Relaxed point defects in SiMg2Te3Li2Sr2 (P-3m1)

Each is one defect in a periodic cell, named by the atoms that it adds and removes. Nearby atoms may have rearranged, and its site needn't be the most stable one. Unless it was free, the lattice is the bulk crystal's, which may come from another functional.

One Te vacancy (Li28Mg28Si14Sr28Te41), relaxed in r2SCAN:
139
Lattice="-9.2058 -7.9725 0 -11.5073 3.9862 0 -2.3015 3.9862 -30.7393" pbc="T T T"
Mg -13.775 -2.676 -29.823
Mg -20.746 1.309 -29.823
Mg -16.11 1.329 -29.837
Mg -11.51 1.33 -29.834
Mg -6.904 1.326 -29.834
Mg -9.203 5.316 -29.834
Mg -13.809 5.353 -29.823
Si -16.104 -1.331 -28.902
Si -11.508 -1.335 -28.885
Si -18.417 2.653 -28.902
Si -13.81 2.664 -28.902
Si -9.206 2.657 -28.901
Si -4.597 2.66 -28.885
Si -11.512 6.647 -28.885
Mg -18.414 -0.004 -28.134
Mg -13.804 0 -28.134
Mg -9.212 -0.004 -28.134
Mg -16.113 3.99 -28.133
Mg -11.508 3.993 -28.134
Mg -6.898 3.983 -28.134
Mg -11.507 -3.986 -27.907
Li -11.51 -1.368 -26.236
Li -16.112 -1.332 -26.243
Li -18.414 2.661 -26.243
Li -13.805 2.658 -26.243
Li -9.206 2.658 -26.243
Li -4.568 2.676 -26.236
Li -11.54 6.665 -26.236
Te -18.429 0 -25.197
Te -13.8 -0.015 -25.197
Te -9.219 -0.013 -25.197
Te -16.101 4.002 -25.197
Te -11.512 4.005 -25.197
Te -6.886 3.981 -25.197
Sr -13.789 -2.67 -23.24
Sr -9.226 -2.668 -23.24
Sr -16.11 1.329 -23.232
Sr -11.509 1.335 -23.224
Sr -6.909 1.324 -23.224
Sr -13.808 5.338 -23.24
Sr -9.2 5.314 -23.224
Te -20.718 -1.325 -21.25
Te -16.09 -1.336 -21.256
Te -11.508 -1.335 -21.25
Te -6.921 -1.343 -21.256
Te -13.812 2.679 -21.256
Te -4.597 2.66 -21.25
Te -9.206 2.658 -21.237
Sr -11.507 -3.986 -19.251
Sr -18.407 -0.005 -19.263
Sr -13.806 0.007 -19.263
Sr -9.207 -0.003 -19.257
Sr -4.61 -0.001 -19.263
Sr -11.509 3.989 -19.257
Sr -6.901 3.987 -19.257
Te -18.411 -2.657 -17.262
Te -13.808 -2.653 -17.261
Te -9.202 -2.66 -17.261
Te -16.11 1.329 -17.265
Te -11.508 1.329 -17.262
Te -6.904 1.328 -17.262
Te -13.813 5.313 -17.261
Li -20.714 -1.33 -16.323
Li -16.11 -1.327 -16.323
Li -11.505 -1.328 -16.322
Li -6.903 -1.329 -16.323
Li -13.81 2.657 -16.323
Li -9.206 2.658 -16.324
Li -4.604 2.659 -16.322
Li -18.412 -2.657 -14.435
Li -13.808 -2.657 -14.435
Li -9.205 -2.658 -14.435
Li -16.11 1.329 -14.436
Li -11.508 1.328 -14.435
Li -6.904 1.329 -14.435
Li -2.302 1.329 -14.435
Te -9.206 -5.316 -13.504
Te -16.11 -1.328 -13.505
Te -11.507 -1.329 -13.504
Te -6.904 -1.329 -13.505
Te -13.809 2.657 -13.505
Te -9.206 2.657 -13.506
Te -4.603 2.658 -13.504
Sr -16.11 -3.986 -11.501
Sr -11.507 -3.986 -11.5
Sr -18.412 0 -11.501
Sr -13.809 0 -11.501
Sr -9.205 0 -11.501
Sr -4.603 0 -11.501
Sr -11.507 3.986 -11.501
Te -18.412 -2.658 -9.517
Te -13.809 -2.658 -9.516
Te -9.206 -2.657 -9.516
Te -16.111 1.328 -9.516
Te -11.507 1.328 -9.517
Te -6.904 1.329 -9.516
Te -2.302 1.329 -9.517
Sr -13.808 -5.315 -7.526
Sr -9.206 -5.315 -7.527
Sr -16.111 -1.329 -7.526
Sr -11.507 -1.329 -7.526
Sr -6.904 -1.329 -7.526
Sr -13.809 2.657 -7.527
Sr -9.206 2.657 -7.527
Te -16.111 -3.987 -5.542
Te -11.507 -3.987 -5.542
Te -6.905 -3.987 -5.542
Te -13.809 0 -5.542
Te -9.206 0.001 -5.542
Te -4.602 0 -5.542
Te -11.507 3.986 -5.545
Li -11.505 -6.644 -4.495
Li -18.413 -2.66 -4.495
Li -13.809 -2.658 -4.496
Li -9.206 -2.657 -4.497
Li -4.603 -2.658 -4.497
Li -11.508 1.331 -4.495
Li -6.904 1.329 -4.497
Mg -16.109 -3.988 -2.6
Mg -11.506 -3.985 -2.6
Mg -6.907 -3.988 -2.601
Mg -13.81 0 -2.6
Mg -9.206 0.003 -2.601
Mg -4.6 -0.002 -2.601
Mg -11.507 3.986 -2.602
Si -11.504 -6.645 -1.82
Si -18.415 -2.66 -1.82
Si -13.809 -2.658 -1.824
Si -9.207 -2.656 -1.823
Si -4.604 -2.659 -1.823
Si -11.508 1.332 -1.82
Si -6.903 1.329 -1.823
Mg -13.8 -5.319 -0.884
Mg -9.206 -5.315 -0.879
Mg -16.118 -1.335 -0.884
Mg -11.508 -1.32 -0.884
Mg -6.904 -1.329 -0.888
Mg -2.301 -1.329 -0.879
Mg -9.206 2.658 -0.879
